Relaxed point defects in Y2O3 (Pnma)

Each is one defect in a periodic cell, named by the atoms that it adds and removes. Nearby atoms may have rearranged, and its site needn't be the most stable one. Unless it was free, the lattice is the bulk crystal's, which may come from another functional.

One interstitial P atom (O72PY48, charge -1), loosely relaxed in r2SCAN:
121
Lattice="5.9752 -9.9441 0 5.9752 9.9441 0 0 0 12.9259" pbc="T T T"
Y 4.288 5.84 0.475
Y 4.465 -4.086 0.616
Y 4.43 -0.726 0.626
Y 10.424 2.5 0.622
Y 10.417 -0.802 0.67
O 6.986 5.896 0.682
O 6.734 -7.466 0.773
O 6.746 -4.054 0.762
O 0.852 -0.808 0.777
O 6.766 -0.757 0.787
O 6.873 2.546 0.798
Y 4.473 2.618 0.778
O 2.872 4.164 1.084
O 9.031 -2.417 1.319
O 3.089 0.903 1.318
O 3.271 -2.421 1.41
O 9.111 0.867 1.368
O 9.243 4.178 1.367
O 5.147 4.535 2.049
Y 7.329 4.136 2.417
Y 7.277 7.61 2.402
Y 7.111 -5.729 2.502
Y 7.037 -2.457 2.517
Y 7.033 0.839 2.544
Y 1.074 0.928 2.541
O 5.234 -7.409 2.843
O 5.287 -4.126 2.843
O 11.156 -0.662 2.829
O 5.228 -0.85 2.859
O 5.218 2.173 2.9
P 5.464 5.873 3.042
O 8.183 -4.082 3.606
O 8.139 -0.786 3.639
O 2.227 -0.724 3.631
O 2.23 2.553 3.619
O 8.425 5.828 3.623
O 8.208 2.476 3.655
Y 4.135 -2.518 3.94
Y 9.913 -2.259 3.937
Y 10.04 0.937 3.904
Y 4.168 -5.747 3.952
Y 4.06 0.724 3.975
Y 4.124 3.957 4.072
O 6.106 -9.085 5.096
O 6.134 -5.785 5.116
O 6.117 -2.482 5.123
O 6.067 7.475 5.066
O 6.076 0.822 5.223
O 6.049 4.055 5.327
O 3.854 -4.154 5.699
O 3.792 -0.872 5.679
O 9.748 -0.774 5.669
O 3.765 2.433 5.72
O 9.803 2.512 5.67
Y 7.402 5.79 5.722
Y 7.398 -7.457 5.844
Y 7.439 -4.137 5.808
Y 1.398 -0.832 5.8
O 3.754 5.786 5.753
Y 7.375 -0.816 5.863
Y 7.431 2.474 5.85
Y 4.547 -5.792 7.143
Y 4.537 -2.485 7.123
Y 10.515 0.841 7.126
Y 4.514 7.458 7.112
O 2.12 -2.534 7.228
Y 4.545 0.827 7.155
Y 4.54 4.145 7.181
O 8.107 -5.815 7.302
O 8.121 -2.465 7.291
O 2.144 0.802 7.28
O 8.135 0.853 7.313
O 8.125 4.167 7.273
O 5.831 9.12 7.81
O 5.819 -7.462 7.886
O 5.804 -4.125 7.914
O 5.83 -0.827 7.889
O 5.791 2.476 7.973
O 5.766 5.826 7.95
Y 7.874 -4.128 9.019
Y 1.894 -0.801 8.979
Y 7.882 5.82 8.973
Y 7.896 -0.814 9.055
Y 1.903 2.501 9.052
Y 7.866 2.496 9.051
O 3.755 -5.793 9.28
O 3.739 -2.432 9.263
O 9.729 -2.438 9.286
O 3.74 0.828 9.304
O 9.739 0.844 9.296
O 3.735 4.188 9.312
O 6.707 -5.769 10.038
O 6.744 7.497 10.045
O 6.737 -2.468 10.071
O 0.752 0.803 10.071
O 6.735 0.825 10.11
O 6.747 4.181 10.06
Y 4.89 -7.439 10.334
Y 4.892 -4.119 10.312
Y 4.891 -0.804 10.338
Y 4.912 5.835 10.28
Y 10.869 -0.798 10.37
Y 4.861 2.51 10.392
O 2.835 -4.105 11.394
O 2.727 2.519 11.355
O 8.785 -4.089 11.478
O 2.88 -0.781 11.534
O 8.785 -0.79 11.48
O 8.798 2.519 11.459
O 5.137 4.174 12.048
O 5.129 -5.766 12.07
O 5.133 -2.416 12.07
O 11.11 0.834 12.09
O 5.138 0.972 12.14
O 5.142 7.506 12.066
Y 7.484 -5.776 12.216
Y 1.563 -2.449 12.158
Y 7.494 -2.425 12.239
Y 7.52 4.202 12.18
Y 1.573 0.867 12.255
Y 7.529 0.881 12.268

One interstitial P atom (O72PY48, charge +1), loosely relaxed in r2SCAN:
121
Lattice="5.9752 -9.9441 0 5.9752 9.9441 0 0 0 12.9259" pbc="T T T"
Y 3.45 5.663 0.312
O 7.01 -4.174 0.72
Y 4.371 -4.145 0.685
Y 10.529 -0.936 0.744
Y 4.424 -0.786 0.669
Y 10.379 2.433 0.67
Y 4.515 2.532 0.713
O 6.784 -7.423 0.759
O 6.783 -0.847 0.773
O 0.922 -0.731 0.808
O 6.852 2.518 0.803
O 7.017 5.699 0.925
O 3.188 -2.444 1.446
O 9.118 0.763 1.362
O 3.195 0.893 1.418
P 5.568 6.289 1.389
O 9.122 -2.466 1.536
O 9.202 4.113 1.51
O 3.204 4.04 1.649
Y 7.099 0.779 2.549
Y 1.114 0.901 2.52
Y 7.079 -5.805 2.576
Y 7.104 -2.481 2.563
Y 7.196 4.035 2.648
Y 7.272 7.637 2.724
O 5.25 -7.469 2.832
O 5.301 -4.116 2.77
O 5.252 -0.807 2.835
O 11.26 -0.705 2.892
O 5.296 2.469 2.856
O 5.497 5.716 2.947
O 8.262 -4.138 3.619
O 8.223 -0.822 3.638
O 8.246 2.397 3.645
O 2.285 -0.635 3.687
O 2.225 2.489 3.659
O 8.326 5.8 3.658
Y 4.153 -5.781 3.917
Y 10.113 -2.414 3.917
Y 4.102 0.838 3.911
Y 10.08 0.867 3.937
Y 4.102 4.103 3.913
Y 4.197 -2.482 3.958
O 6.186 -5.765 4.973
O 6.191 -2.487 5.001
O 6.203 4.14 5.02
O 6.236 7.506 4.977
O 6.124 0.824 5.102
O 6.082 -9.082 5.179
O 9.808 -0.861 5.64
O 3.835 2.523 5.637
O 3.892 5.832 5.62
O 3.889 -4.123 5.675
O 3.845 -0.855 5.674
O 9.8 2.547 5.661
Y 7.407 -7.43 5.803
Y 7.467 -4.129 5.759
Y 7.423 -0.823 5.808
Y 7.422 2.485 5.818
Y 7.464 5.817 5.766
Y 1.453 -0.782 5.851
Y 4.547 0.845 7.105
Y 10.527 0.842 7.106
Y 4.532 4.158 7.119
Y 4.524 7.471 7.14
Y 4.508 -5.783 7.153
O 8.108 -5.759 7.245
Y 4.517 -2.472 7.168
O 2.136 -2.492 7.277
O 8.107 -2.498 7.261
O 8.143 0.832 7.263
O 2.174 0.868 7.273
O 8.108 4.182 7.268
O 5.826 2.506 7.839
O 5.832 9.12 7.842
O 5.789 -7.445 7.875
O 5.753 -4.13 7.929
O 5.805 -0.806 7.864
O 5.778 5.817 7.929
Y 7.806 -4.127 8.994
Y 1.864 -0.811 9.024
Y 7.851 -0.804 9.018
Y 1.87 2.493 8.999
Y 7.818 2.495 9.005
Y 7.818 5.821 8.989
O 3.671 -5.791 9.306
O 3.693 -2.456 9.314
O 9.707 -2.457 9.262
O 3.733 0.848 9.292
O 9.695 0.832 9.285
O 3.725 4.146 9.255
O 6.589 -5.829 10.01
O 6.608 -2.43 10.026
O 0.726 0.835 10.072
O 6.701 0.858 10.081
O 6.686 4.152 10.101
O 6.732 7.487 10.105
Y 4.815 -7.48 10.319
Y 4.796 -4.128 10.331
Y 4.853 -0.775 10.333
Y 4.869 5.824 10.311
Y 10.817 -0.822 10.378
Y 4.822 2.518 10.374
O 8.535 -4.137 11.236
O 8.687 -0.853 11.382
O 2.707 2.541 11.393
O 2.811 -0.813 11.496
O 8.766 2.491 11.495
O 2.768 -4.128 11.579
O 5.058 7.42 12.044
Y 7.244 -5.876 12.093
O 5.032 -5.793 12.107
O 5.072 -2.501 12.119
Y 7.311 -2.403 12.116
O 11.087 0.786 12.108
O 5.119 0.878 12.12
O 4.998 4.195 12.104
Y 1.535 0.85 12.224
Y 7.48 4.115 12.202
Y 1.55 -2.422 12.255
Y 7.535 0.822 12.252

One interstitial P atom (O72PY48, charge +3), loosely relaxed in r2SCAN:
121
Lattice="5.9752 -9.9441 0 5.9752 9.9441 0 0 0 12.9259" pbc="T T T"
Y 10.77 -0.872 0.344
Y 4.421 -4.152 0.637
Y 4.414 2.49 0.633
Y 10.391 2.509 0.636
Y 4.411 5.769 0.638
Y 4.266 -0.829 0.703
O 6.782 -7.485 0.809
O 6.764 -4.185 0.833
O 0.977 -0.844 0.769
O 6.753 2.53 0.839
O 6.793 5.821 0.81
O 7.196 -0.811 1.026
O 3.116 -2.529 1.424
O 3.097 0.868 1.405
O 3.117 4.132 1.381
O 9.103 4.144 1.391
O 8.942 -2.601 1.541
P 8.707 -0.76 1.628
O 8.878 0.967 1.609
Y 1.063 0.808 2.524
Y 7.054 7.471 2.527
Y 7.049 -5.902 2.555
Y 7.052 4.242 2.554
Y 6.885 -2.732 2.691
O 11.204 -0.82 2.744
Y 6.839 1.083 2.728
O 5.183 -7.459 2.826
O 5.149 -4.162 2.849
O 5.185 -0.814 2.773
O 5.191 5.793 2.825
O 5.127 2.506 2.852
O 8.34 -0.823 3.218
O 2.206 -0.826 3.633
O 2.181 2.43 3.647
O 8.167 5.85 3.648
O 8.157 -4.253 3.66
O 8.143 2.605 3.681
Y 4.041 -5.781 3.921
Y 4.006 -2.473 3.921
Y 10.097 -2.532 3.928
Y 3.976 0.819 3.928
Y 4.042 4.132 3.926
Y 10.092 0.885 3.955
O 6.229 -2.471 4.928
O 6.209 0.822 4.954
O 6.07 -9.139 5.111
O 6.084 -5.818 5.1
O 6.076 4.164 5.111
O 6.075 7.482 5.097
O 9.645 -0.83 5.547
O 3.822 -4.101 5.649
O 3.841 -0.831 5.636
O 3.792 5.813 5.643
O 3.811 2.447 5.65
O 9.771 2.478 5.65
Y 7.38 -7.47 5.825
Y 7.404 -4.169 5.832
Y 1.422 -0.83 5.826
Y 7.402 2.516 5.845
Y 7.383 5.815 5.82
Y 7.35 -0.827 5.922
Y 4.544 -5.799 7.109
Y 4.516 -2.488 7.148
Y 4.521 0.829 7.144
Y 10.482 0.837 7.113
Y 4.54 4.141 7.107
Y 4.504 7.447 7.104
O 8.132 -5.819 7.274
O 2.156 -2.468 7.285
O 8.123 -2.501 7.296
O 2.157 0.809 7.284
O 8.128 0.843 7.299
O 8.137 4.169 7.275
O 5.874 -0.831 7.78
O 5.805 -7.471 7.875
O 5.816 -4.14 7.874
O 5.82 2.483 7.871
O 5.801 5.811 7.875
O 5.761 9.113 7.888
Y 7.878 -4.155 9.019
Y 1.964 -0.827 9.018
Y 1.904 2.488 9.005
Y 7.881 2.495 9.019
Y 7.877 5.796 9.002
Y 7.88 -0.832 9.06
O 3.756 -5.801 9.301
O 3.779 -2.475 9.316
O 9.726 -2.495 9.293
O 3.78 0.808 9.314
O 9.728 0.833 9.3
O 3.754 4.129 9.297
O 6.748 -5.811 10.095
O 6.737 -2.496 10.107
O 0.803 0.815 10.069
O 6.739 0.838 10.105
O 6.754 4.148 10.095
O 6.789 7.473 10.062
Y 10.927 -0.835 10.175
Y 4.908 -7.451 10.341
Y 4.898 -4.168 10.344
Y 4.895 2.499 10.344
Y 4.909 5.781 10.336
Y 4.907 -0.834 10.439
O 2.901 -4.154 11.549
O 2.88 -0.833 11.535
O 8.817 -0.831 11.531
O 2.889 2.485 11.542
O 8.813 -4.15 11.55
O 8.82 2.484 11.57
O 5.204 7.363 12.046
O 5.153 -5.824 12.117
O 11.165 0.876 12.073
O 5.149 4.15 12.108
Y 1.613 -2.524 12.213
Y 7.546 -2.534 12.234
O 5.228 -2.396 12.224
O 5.22 0.739 12.216
Y 1.606 0.851 12.222
Y 7.529 0.875 12.224
Y 7.522 -5.819 12.282
Y 7.518 4.156 12.285

One interstitial P atom (O72PY48, charge +5), loosely relaxed in r2SCAN:
121
Lattice="5.9752 -9.9441 0 5.9752 9.9441 0 0 0 12.9259" pbc="T T T"
Y 10.325 2.473 0.522
Y 4.44 -4.135 0.632
Y 10.418 -0.864 0.635
Y 4.411 -0.839 0.64
Y 4.406 2.473 0.611
Y 4.41 5.783 0.638
O 6.808 -4.142 0.819
O 0.834 -0.855 0.819
O 6.807 -0.817 0.826
O 6.808 2.472 0.823
O 6.805 5.766 0.825
O 6.654 -7.472 0.929
O 3.087 0.831 1.331
O 3.087 4.113 1.332
O 3.161 -2.495 1.456
O 9.135 -2.504 1.456
O 9.173 0.815 1.505
O 9.171 4.131 1.502
Y 7.155 -5.765 2.456
Y 1.182 0.769 2.457
Y 6.924 0.834 2.513
Y 6.922 4.114 2.513
Y 7.07 -2.504 2.556
Y 7.07 7.452 2.554
O 5.181 -0.787 2.824
O 5.169 2.472 2.827
O 5.179 5.732 2.824
O 5.215 -4.163 2.852
O 11.191 -0.837 2.854
O 5.242 -7.469 3.214
O 8.098 -0.854 3.621
O 8.097 5.801 3.62
Y 3.758 -5.533 3.684
O 8.176 -4.207 3.674
O 2.202 -0.791 3.674
Y 9.737 0.533 3.689
O 2.214 2.474 3.727
O 8.138 2.474 3.671
Y 10.084 -2.599 3.912
Y 4.11 -2.401 3.914
Y 4.07 4.121 3.95
Y 4.071 0.822 3.951
P 5.475 -7.471 4.736
O 6.144 -8.794 5.105
O 6.143 -6.149 5.108
O 6.146 -2.516 5.067
O 6.087 0.771 5.07
O 6.088 4.174 5.069
O 6.143 7.462 5.069
O 10.081 2.474 5.43
O 3.851 -4.203 5.587
O 9.826 -0.796 5.589
O 3.83 -0.85 5.662
O 3.983 2.473 5.707
O 3.829 5.795 5.662
Y 7.413 -0.838 5.835
Y 7.243 2.472 5.77
Y 7.412 5.785 5.834
Y 7.471 -4.093 5.882
Y 1.497 -0.906 5.881
Y 1.881 2.47 6.074
Y 4.572 -2.501 7.108
Y 4.571 7.448 7.108
Y 4.54 -5.76 7.226
Y 4.627 0.778 7.188
Y 10.516 0.763 7.224
O 8.209 0.9 7.185
O 8.208 4.046 7.184
Y 4.627 4.166 7.186
O 8.213 -5.774 7.305
O 2.208 -2.504 7.254
O 8.182 -2.495 7.254
O 2.237 0.772 7.307
O 5.812 -7.471 7.806
O 5.888 -4.167 7.786
O 5.905 -0.866 7.837
O 5.904 5.811 7.835
O 5.887 9.112 7.787
O 5.873 2.473 7.866
Y 7.894 2.472 8.964
Y 7.916 -4.147 9.081
Y 1.938 -0.854 9.083
Y 7.893 -0.86 9.057
Y 7.892 5.804 9.053
Y 1.965 2.473 9.189
O 3.756 -5.793 9.307
O 3.779 -2.502 9.287
O 9.755 -2.497 9.288
O 3.793 0.817 9.322
O 9.732 0.794 9.306
O 3.794 4.128 9.321
O 6.74 -5.814 10.08
O 6.75 -2.498 10.095
O 0.764 0.816 10.079
O 6.771 0.826 10.078
O 6.772 4.12 10.078
O 6.75 7.44 10.096
Y 4.895 -7.472 10.344
Y 4.893 -4.136 10.397
Y 10.868 -0.863 10.397
Y 4.904 -0.843 10.387
Y 4.949 2.472 10.362
Y 4.905 5.788 10.388
O 2.85 -4.157 11.544
O 8.788 -4.155 11.498
O 2.812 -0.843 11.495
O 8.823 -0.841 11.54
O 2.781 2.473 11.495
O 8.87 2.473 11.616
O 5.155 -5.8 12.103
O 5.147 -2.483 12.122
O 5.148 0.824 12.104
O 11.128 0.801 12.104
O 5.149 4.119 12.103
O 5.146 7.43 12.121
Y 1.535 0.798 12.25
Y 7.513 0.807 12.245
Y 7.513 4.139 12.247
Y 7.512 -5.796 12.25
Y 1.553 -2.51 12.274
Y 7.528 -2.487 12.273

One interstitial P atom (O72PY48, atomic moments summing to 0.7 μB), loosely relaxed in r2SCAN:
121
Lattice="5.9752 -9.9441 0 5.9752 9.9441 0 0 0 12.9259" pbc="T T T"
Y 4.333 5.821 0.464
Y 4.467 -4.09 0.598
Y 4.438 -0.742 0.624
Y 10.408 2.502 0.604
Y 10.417 -0.799 0.665
O 6.857 5.927 0.713
O 6.736 -7.46 0.775
O 6.773 -4.051 0.765
O 0.839 -0.803 0.78
O 6.801 -0.794 0.794
O 6.851 2.537 0.814
Y 4.466 2.589 0.783
O 2.912 4.155 1.109
O 3.082 0.884 1.317
O 9.164 4.189 1.268
O 9.148 -2.463 1.449
O 3.244 -2.433 1.369
O 9.113 0.863 1.37
O 5.143 4.602 2.221
Y 7.327 4.092 2.447
Y 7.295 7.607 2.396
Y 7.079 -5.749 2.47
Y 7.045 -2.485 2.53
Y 7.018 0.82 2.546
Y 1.067 0.917 2.538
O 5.214 -7.387 2.833
O 5.276 -4.146 2.83
O 5.218 -0.862 2.841
O 11.16 -0.682 2.832
O 5.189 2.176 2.882
P 5.508 5.886 3.204
O 8.181 -4.154 3.616
O 8.128 -0.785 3.64
O 2.225 -0.734 3.629
O 2.193 2.544 3.625
O 8.213 2.455 3.642
O 8.428 5.818 3.618
Y 4.147 -2.515 3.946
Y 9.894 -2.216 3.93
Y 10.033 0.952 3.895
Y 4.175 -5.743 3.983
Y 4.054 0.725 3.962
Y 3.98 3.976 4.065
O 6.095 -9.087 5.09
O 6.138 -2.485 5.078
O 6.094 4.147 5.095
O 6.077 7.434 5.055
O 6.102 -5.79 5.161
O 6.074 0.828 5.191
O 3.862 -4.133 5.71
O 3.801 -0.875 5.673
O 9.748 -0.777 5.658
O 3.772 2.457 5.701
O 9.784 2.519 5.669
Y 7.423 -4.139 5.819
Y 1.392 -0.83 5.799
Y 7.401 2.491 5.833
O 3.745 5.769 5.753
Y 7.472 5.807 5.771
Y 7.376 -7.463 5.859
Y 7.372 -0.807 5.856
Y 4.54 -2.474 7.143
Y 4.547 0.835 7.14
Y 10.501 0.841 7.121
Y 4.518 7.456 7.105
Y 4.557 -5.791 7.152
O 2.131 -2.511 7.247
Y 4.531 4.157 7.174
O 8.115 -5.819 7.307
O 8.119 -2.46 7.282
O 2.15 0.802 7.268
O 8.133 0.858 7.293
O 8.116 4.18 7.26
O 5.831 9.121 7.8
O 5.819 -7.465 7.882
O 5.814 -4.121 7.911
O 5.832 -0.817 7.884
O 5.835 2.499 7.864
O 5.78 5.821 7.934
Y 7.88 -4.126 9.016
Y 1.894 -0.798 8.983
Y 7.891 -0.807 9.045
Y 7.865 2.5 9.035
Y 7.886 5.82 8.998
Y 1.913 2.501 9.054
O 3.748 -5.785 9.284
O 3.744 -2.44 9.276
O 9.73 -2.444 9.278
O 3.756 0.849 9.293
O 9.728 0.849 9.295
O 3.757 4.181 9.304
O 6.722 -5.766 10.04
O 6.743 7.491 10.047
O 6.744 -2.468 10.073
O 0.752 0.812 10.067
O 6.731 0.847 10.1
O 6.749 4.176 10.066
Y 4.892 -7.44 10.332
Y 4.901 -4.118 10.318
Y 4.886 -0.796 10.34
Y 4.92 5.841 10.273
Y 10.862 -0.795 10.363
Y 4.867 2.512 10.412
O 2.839 -4.1 11.441
O 2.744 2.514 11.366
O 8.812 -4.094 11.493
O 2.869 -0.781 11.515
O 8.783 -0.792 11.486
O 8.807 2.522 11.484
O 5.151 -5.761 12.069
O 5.144 -2.419 12.068
O 11.11 0.84 12.086
O 5.146 0.946 12.146
O 5.149 4.155 12.073
O 5.125 7.516 12.055
Y 7.506 -5.779 12.215
Y 1.551 -2.443 12.165
Y 7.494 -2.435 12.224
Y 7.53 4.202 12.212
Y 1.569 0.865 12.255
Y 7.534 0.879 12.27

One interstitial P atom (O72PY48, charge +2, atomic moments summing to 0.8 μB), loosely relaxed in r2SCAN:
121
Lattice="5.9752 -9.9441 0 5.9752 9.9441 0 0 0 12.9259" pbc="T T T"
Y 9.421 -4.2 0.308
O 7.047 -4.157 0.721
Y 4.36 -4.139 0.681
Y 10.494 -0.906 0.721
Y 4.424 -0.776 0.667
Y 10.378 2.445 0.667
Y 4.494 2.545 0.708
O 6.785 -7.412 0.77
O 6.785 -0.851 0.777
O 0.901 -0.798 0.805
O 6.846 2.53 0.804
O 7.018 5.711 0.924
O 3.18 -2.437 1.438
O 9.111 0.771 1.354
O 3.151 0.894 1.374
P 5.624 6.226 1.404
O 9.191 4.116 1.508
O 9.16 -2.454 1.591
O 3.226 4.095 1.639
Y 7.09 0.768 2.549
Y 1.106 0.944 2.527
Y 7.093 -5.778 2.576
Y 7.108 -2.47 2.566
Y 7.212 3.988 2.667
Y 7.302 7.719 2.73
O 5.247 -7.469 2.831
O 5.31 -4.118 2.757
O 5.246 -0.802 2.833
O 11.259 -0.738 2.868
O 5.284 2.453 2.851
O 5.473 5.682 2.884
O 8.265 -4.129 3.628
O 8.223 -0.814 3.646
O 8.305 5.827 3.626
O 2.291 -0.606 3.688
O 8.254 2.373 3.651
O 2.233 2.504 3.651
Y 4.166 -5.78 3.919
Y 10.091 -2.404 3.935
Y 4.11 0.834 3.925
Y 10.08 0.859 3.931
Y 4.091 4.079 3.926
Y 4.214 -2.49 3.966
O 6.255 7.499 4.917
O 6.189 -5.769 4.971
O 6.198 -2.489 4.989
O 6.226 4.134 4.969
O 6.117 0.825 5.111
O 6.088 -9.088 5.154
O 9.813 -0.866 5.64
O 3.837 2.526 5.64
O 3.912 5.824 5.62
O 3.885 -4.13 5.657
O 3.841 -0.863 5.674
O 9.804 2.539 5.657
Y 7.47 5.814 5.74
Y 7.405 -7.436 5.805
Y 7.466 -4.133 5.764
Y 7.418 -0.824 5.813
Y 7.424 2.482 5.826
Y 1.447 -0.788 5.858
Y 4.549 0.842 7.112
Y 10.525 0.839 7.109
Y 4.524 4.157 7.143
Y 4.502 -5.788 7.151
O 8.111 -5.765 7.25
Y 4.51 -2.478 7.171
Y 4.512 7.467 7.157
O 2.123 -2.505 7.269
O 8.107 -2.501 7.261
O 8.145 0.826 7.266
O 2.172 0.86 7.273
O 8.099 4.186 7.262
O 5.829 2.506 7.837
O 5.834 9.116 7.835
O 5.79 -7.449 7.867
O 5.748 -4.136 7.925
O 5.796 -0.813 7.875
O 5.763 5.814 7.944
Y 7.8 -4.133 8.994
Y 1.86 -0.809 9.025
Y 7.854 -0.807 9.015
Y 1.87 2.487 9.003
Y 7.82 2.486 9.007
Y 7.803 5.812 8.97
O 3.666 -5.797 9.305
O 3.679 -2.464 9.311
O 9.698 -2.46 9.274
O 9.7 0.822 9.289
O 3.733 0.857 9.292
O 3.718 4.141 9.273
O 6.592 -5.835 10.014
O 6.604 -2.433 10.024
O 0.726 0.835 10.081
O 6.701 0.849 10.084
O 6.677 4.136 10.109
O 6.717 7.487 10.104
Y 4.823 -7.484 10.314
Y 4.79 -4.134 10.327
Y 4.846 -0.78 10.319
Y 4.869 5.82 10.318
Y 10.809 -0.826 10.382
Y 4.819 2.508 10.377
O 8.527 -4.137 11.254
O 8.697 -0.856 11.413
O 2.729 2.542 11.428
O 2.811 -0.8 11.486
O 8.777 2.483 11.498
O 2.776 -4.137 11.601
Y 7.252 -5.878 12.094
O 5.039 -5.785 12.113
O 5.06 -2.492 12.119
Y 7.288 -2.395 12.108
O 11.1 0.787 12.121
O 5.13 0.883 12.123
O 5.013 4.256 12.149
O 5.041 7.398 12.067
Y 1.573 -2.415 12.208
Y 1.546 0.853 12.243
Y 7.5 4.1 12.19
Y 7.532 0.824 12.255

One interstitial P atom (O72PY48, charge +4, atomic moments summing to 0.8 μB), loosely relaxed in r2SCAN:
121
Lattice="5.9752 -9.9441 0 5.9752 9.9441 0 0 0 12.9259" pbc="T T T"
Y 10.761 -0.831 0.371
Y 4.418 -4.146 0.632
Y 4.417 2.487 0.632
Y 10.42 2.528 0.615
Y 4.446 5.757 0.615
Y 4.243 -0.829 0.697
O 6.793 -7.465 0.808
O 6.795 -4.148 0.849
O 0.953 -0.831 0.765
O 6.795 5.806 0.808
O 6.794 2.49 0.851
O 7.187 -0.829 1.036
O 3.094 -2.532 1.413
O 3.089 0.873 1.407
O 3.136 4.149 1.393
O 9.112 4.135 1.395
O 8.985 -2.441 1.522
O 8.983 0.783 1.526
P 8.628 -0.828 1.692
Y 1.062 0.818 2.526
Y 7.04 7.466 2.526
Y 7.063 -5.893 2.552
Y 7.064 4.233 2.552
Y 6.82 -2.742 2.727
O 11.142 -0.829 2.721
Y 6.817 1.082 2.729
O 5.184 -7.473 2.813
O 5.129 -4.156 2.845
O 5.172 -0.827 2.77
O 5.127 2.497 2.845
O 5.185 5.814 2.811
O 8.301 -0.831 3.245
O 8.172 -4.205 3.641
O 2.186 -0.829 3.628
O 2.185 2.437 3.641
O 8.171 2.545 3.642
O 8.161 5.846 3.642
Y 4.056 -5.79 3.915
Y 3.967 -2.474 3.933
Y 3.966 0.816 3.935
Y 4.057 4.133 3.915
Y 10.11 -2.542 3.973
Y 10.108 0.884 3.973
O 6.206 -2.478 4.937
O 6.205 0.82 4.939
O 6.074 -9.139 5.1
O 6.103 -5.814 5.068
O 6.102 4.155 5.07
O 6.076 7.479 5.098
O 9.648 -0.83 5.549
O 3.815 -4.109 5.644
O 3.828 -0.83 5.633
O 3.813 2.452 5.645
O 9.776 2.484 5.646
O 3.801 5.803 5.645
Y 7.384 -7.47 5.824
Y 7.408 -4.168 5.832
Y 1.418 -0.829 5.833
Y 7.407 2.51 5.832
Y 7.385 5.811 5.822
Y 7.343 -0.829 5.919
Y 4.539 -5.796 7.11
Y 4.517 -2.491 7.144
Y 4.517 0.832 7.144
Y 10.484 0.836 7.126
Y 4.539 4.138 7.11
Y 4.508 7.448 7.126
O 8.13 -5.82 7.272
O 2.154 -2.472 7.285
O 8.127 -2.503 7.29
O 2.155 0.812 7.285
O 8.128 0.844 7.29
O 8.13 4.161 7.272
O 5.875 -0.83 7.766
O 5.796 -7.467 7.881
O 5.817 -4.141 7.87
O 5.818 2.482 7.867
O 5.795 5.809 7.884
O 5.762 9.114 7.894
Y 7.873 -4.157 9.009
Y 1.957 -0.829 9.021
Y 7.87 -0.829 9.034
Y 1.901 2.487 9.005
Y 7.873 2.497 9.009
Y 7.876 5.797 9.003
O 3.752 -5.799 9.299
O 3.776 -2.471 9.314
O 9.716 -2.483 9.308
O 3.777 0.812 9.314
O 9.716 0.825 9.309
O 3.752 4.137 9.298
O 6.754 -5.804 10.099
O 6.74 -2.49 10.102
O 0.798 0.819 10.07
O 6.74 0.831 10.102
O 6.754 4.145 10.099
O 6.774 7.467 10.07
Y 10.922 -0.83 10.192
Y 4.91 -7.449 10.326
Y 4.894 -4.164 10.337
Y 4.896 2.503 10.339
Y 4.908 5.788 10.325
Y 4.899 -0.83 10.44
O 2.874 -0.83 11.541
O 2.901 -4.153 11.553
O 8.838 -4.14 11.579
O 8.839 -0.829 11.623
O 2.901 2.493 11.552
O 8.841 2.481 11.583
O 5.166 -5.81 12.124
O 11.179 0.879 12.079
O 5.166 4.151 12.123
O 5.203 7.403 12.078
Y 1.608 -2.519 12.218
Y 7.531 -2.537 12.207
O 5.222 -2.395 12.223
O 5.221 0.737 12.222
Y 1.609 0.859 12.219
Y 7.53 0.879 12.207
Y 7.536 -5.81 12.281
Y 7.536 4.15 12.281
